Relaxed structures from a DFT study of N on Si's site next to Zn on Si's site in Si (Fd-3m)

They can include metastable forms, forms that only their symmetry keeps from distorting, and reference structures, such as a clean host or a free molecule. Many lattices were held, and may come from another functional. Learned potentials proposed many of the starting structures, and made any amorphous part.

A supercell with the defect (1 N, 62 Si and 1 Zn atoms, charge -1), relaxed in r2SCAN:
64
Lattice="10.8884 0 0 0 0 10.8885 0 -10.8885 0" pbc="T T T"
Si 5.82 -10.376 0.517
Si 3.568 -1.743 0.513
Si 0.659 -10.197 0.694
Si 3.392 -7.462 0.691
Si 8.791 -7.522 0.679
Si 6.148 -4.757 0.676
Si 0.721 -4.709 0.667
Si 8.845 -2.064 0.692
Si 4.792 -3.297 1.942
Si 4.739 -8.874 2.012
Si 2.039 -6.095 2.044
Si 7.466 -6.129 2.047
Si 10.222 -3.387 2.047
Si 2.071 -0.655 2.012
Si 7.385 -0.701 1.951
Si 10.18 -8.841 2.05
Si 3.39 -10.198 3.424
Si 8.79 -10.216 3.367
Si 0.674 -7.479 3.409
Si 6.127 -7.517 3.375
Si 8.847 -4.766 3.397
Si 3.416 -4.708 3.362
Si 0.703 -2.032 3.38
Si 6.122 -2.041 3.414
Si 4.771 -6.142 4.74
Si 10.221 -0.683 4.75
Si 2.033 -8.843 4.791
Si 7.467 -8.846 4.758
Si 10.203 -6.122 4.769
Si 2.036 -3.386 4.75
Si 7.489 -3.406 4.768
Si 4.759 -0.678 4.781
Si 6.142 -10.207 6.133
Si 8.847 -7.499 6.126
Si 0.686 -4.766 6.125
Si 6.11 -4.771 6.12
Si 3.392 -2.064 6.129
Si 8.847 -2.026 6.125
Si 0.717 -10.22 6.181
Si 3.406 -7.523 6.179
Si 10.215 -8.848 7.504
Si 2.037 -6.131 7.504
Si 7.491 -6.121 7.482
Si 4.738 -3.408 7.47
Si 10.204 -3.407 7.483
Si 7.496 -0.648 7.477
Si 4.775 -8.934 7.58
Si 2.132 -0.701 7.587
Zn 6.233 -2.149 8.742
Si 8.839 -10.205 8.831
Si 0.709 -7.517 8.843
Si 6.124 -7.482 8.847
Si 3.406 -4.756 8.822
Si 0.668 -2.04 8.849
Si 8.854 -4.773 8.863
Si 3.565 -10.375 9.151
Si 2.071 -8.873 10.232
Si 7.391 -8.933 10.197
Si 4.765 -6.106 10.205
Si 10.233 -6.144 10.202
Si 7.504 -3.411 10.235
Si 2.14 -3.298 10.179
Si 10.191 -0.676 10.213
N 4.505 -0.418 10.465

A supercell with the defect (1 N, 62 Si and 1 Zn atoms, charge -1), relaxed in HSE06:
64
Lattice="10.8884 0 0 0 0 10.8885 0 -10.8885 0" pbc="T T T"
Si 5.813 -10.377 0.517
Si 3.568 -1.736 0.514
Si 0.656 -10.195 0.695
Si 3.39 -7.461 0.692
Si 8.79 -7.522 0.677
Si 6.147 -4.758 0.679
Si 0.721 -4.708 0.666
Si 8.846 -2.064 0.694
Si 4.791 -3.295 1.941
Si 4.736 -8.874 2.012
Si 2.037 -6.093 2.045
Si 7.467 -6.13 2.047
Si 10.223 -3.386 2.048
Si 2.071 -0.652 2.012
Si 7.383 -0.701 1.95
Si 10.179 -8.839 2.051
Si 3.389 -10.197 3.426
Si 8.788 -10.217 3.366
Si 0.673 -7.478 3.41
Si 6.127 -7.519 3.372
Si 8.847 -4.766 3.397
Si 3.416 -4.708 3.361
Si 0.705 -2.032 3.378
Si 6.122 -2.041 3.415
Si 4.77 -6.145 4.736
Si 2.035 -3.386 4.749
Si 10.224 -0.683 4.747
Si 2.033 -8.841 4.792
Si 7.467 -8.845 4.757
Si 10.202 -6.121 4.77
Si 7.49 -3.406 4.768
Si 4.759 -0.677 4.781
Si 6.142 -10.205 6.131
Si 8.847 -7.499 6.126
Si 0.686 -4.766 6.126
Si 6.109 -4.776 6.115
Si 3.39 -2.065 6.128
Si 8.852 -2.025 6.12
Si 0.718 -10.221 6.182
Si 3.408 -7.523 6.18
Si 10.216 -8.847 7.504
Si 2.037 -6.131 7.504
Si 7.491 -6.121 7.481
Si 4.731 -3.419 7.46
Si 10.205 -3.406 7.483
Si 7.506 -0.641 7.466
Si 4.776 -8.935 7.582
Si 2.133 -0.701 7.589
Zn 6.23 -2.147 8.744
Si 8.841 -10.204 8.831
Si 0.71 -7.519 8.844
Si 6.124 -7.482 8.848
Si 3.404 -4.758 8.823
Si 8.858 -4.776 8.863
Si 0.668 -2.04 8.85
Si 3.565 -10.375 9.157
Si 2.07 -8.873 10.235
Si 7.389 -8.934 10.197
Si 4.765 -6.105 10.206
Si 10.235 -6.146 10.202
Si 7.513 -3.42 10.242
Si 2.141 -3.296 10.179
Si 10.191 -0.676 10.213
N 4.5 -0.415 10.469

A supercell with the defect (1 N, 62 Si and 1 Zn atoms, charge -1), relaxed in PBEsol:
64
Lattice="10.8884 0 0 0 0 10.8885 0 -10.8885 0" pbc="T T T"
Si 5.83 -10.386 0.509
Si 3.581 -1.752 0.502
Si 0.662 -10.199 0.692
Si 3.396 -7.464 0.687
Si 8.793 -7.523 0.679
Si 6.153 -4.757 0.674
Si 0.725 -4.709 0.663
Si 8.847 -2.069 0.692
Si 4.796 -3.298 1.937
Si 7.388 -0.701 1.948
Si 4.743 -8.882 2.004
Si 2.041 -6.097 2.041
Si 7.468 -6.131 2.047
Si 10.225 -3.391 2.048
Si 2.078 -0.661 2.003
Si 10.184 -8.842 2.051
Si 3.391 -10.201 3.421
Si 8.789 -10.217 3.365
Si 0.677 -7.478 3.408
Si 6.128 -7.52 3.373
Si 8.848 -4.767 3.398
Si 3.418 -4.708 3.357
Si 0.701 -2.029 3.381
Si 6.124 -2.041 3.415
Si 4.771 -6.14 4.74
Si 2.035 -3.388 4.747
Si 2.033 -8.845 4.788
Si 7.467 -8.847 4.758
Si 10.203 -6.123 4.769
Si 7.489 -3.407 4.77
Si 4.759 -0.678 4.781
Si 10.214 -0.682 4.756
Si 6.144 -10.209 6.133
Si 8.848 -7.5 6.126
Si 0.687 -4.767 6.125
Si 6.108 -4.764 6.127
Si 3.391 -2.069 6.126
Si 8.835 -2.026 6.137
Si 0.719 -10.222 6.181
Si 3.407 -7.525 6.178
Si 10.215 -8.85 7.504
Si 2.037 -6.132 7.503
Si 7.491 -6.119 7.48
Si 4.748 -3.389 7.486
Si 10.202 -3.407 7.483
Si 7.473 -0.659 7.499
Si 4.774 -8.936 7.577
Si 2.135 -0.702 7.585
Si 8.838 -10.206 8.829
Si 0.71 -7.519 8.843
Si 6.126 -7.483 8.846
Si 3.409 -4.756 8.817
Zn 6.148 -2.069 8.824
Si 0.667 -2.04 8.849
Si 8.844 -4.763 8.864
Si 3.574 -10.385 9.141
Si 2.079 -8.881 10.227
Si 7.394 -8.935 10.2
Si 4.767 -6.104 10.203
Si 10.229 -6.14 10.2
Si 7.485 -3.389 10.226
Si 2.146 -3.298 10.175
Si 10.19 -0.676 10.213
N 4.538 -0.449 10.434

A supercell with the defect (1 N, 62 Si and 1 Zn atoms, charge -1), relaxed in RPBE:
64
Lattice="10.8884 0 0 0 0 10.8885 0 -10.8885 0" pbc="T T T"
Si 5.835 -10.379 0.515
Si 3.572 -1.757 0.51
Si 0.661 -10.198 0.692
Si 3.396 -7.464 0.687
Si 8.794 -7.521 0.677
Si 6.152 -4.759 0.676
Si 0.724 -4.71 0.664
Si 8.848 -2.067 0.694
Si 4.793 -3.301 1.941
Si 4.742 -8.879 2.008
Si 2.04 -6.097 2.042
Si 7.468 -6.131 2.047
Si 10.225 -3.39 2.049
Si 2.075 -0.659 2.007
Si 7.389 -0.7 1.952
Si 10.183 -8.842 2.05
Si 3.391 -10.2 3.422
Si 8.79 -10.217 3.366
Si 0.676 -7.479 3.407
Si 6.128 -7.519 3.373
Si 8.847 -4.766 3.398
Si 3.418 -4.71 3.359
Si 0.703 -2.03 3.38
Si 6.123 -2.041 3.414
Si 4.77 -6.141 4.74
Si 2.035 -3.389 4.748
Si 2.033 -8.844 4.789
Si 7.467 -8.846 4.758
Si 10.203 -6.123 4.769
Si 7.489 -3.407 4.769
Si 4.758 -0.679 4.781
Si 10.217 -0.682 4.753
Si 6.143 -10.207 6.131
Si 8.847 -7.499 6.126
Si 0.686 -4.767 6.124
Si 6.107 -4.766 6.124
Si 3.39 -2.067 6.126
Si 8.84 -2.024 6.131
Si 0.717 -10.221 6.18
Si 3.408 -7.523 6.177
Si 10.215 -8.849 7.503
Si 2.037 -6.132 7.503
Si 7.491 -6.119 7.482
Si 4.741 -3.399 7.478
Si 10.202 -3.406 7.483
Si 7.485 -0.651 7.487
Si 4.774 -8.933 7.576
Si 2.131 -0.7 7.583
Si 8.84 -10.205 8.829
Si 0.71 -7.518 8.843
Si 6.125 -7.483 8.846
Si 3.407 -4.757 8.819
Zn 6.161 -2.078 8.814
Si 0.668 -2.04 8.849
Si 8.848 -4.767 8.865
Si 3.567 -10.377 9.136
Si 2.075 -8.878 10.228
Si 7.395 -8.932 10.2
Si 4.766 -6.105 10.203
Si 10.231 -6.142 10.201
Si 7.496 -3.401 10.234
Si 2.141 -3.301 10.177
Si 10.19 -0.676 10.213
N 4.536 -0.45 10.434
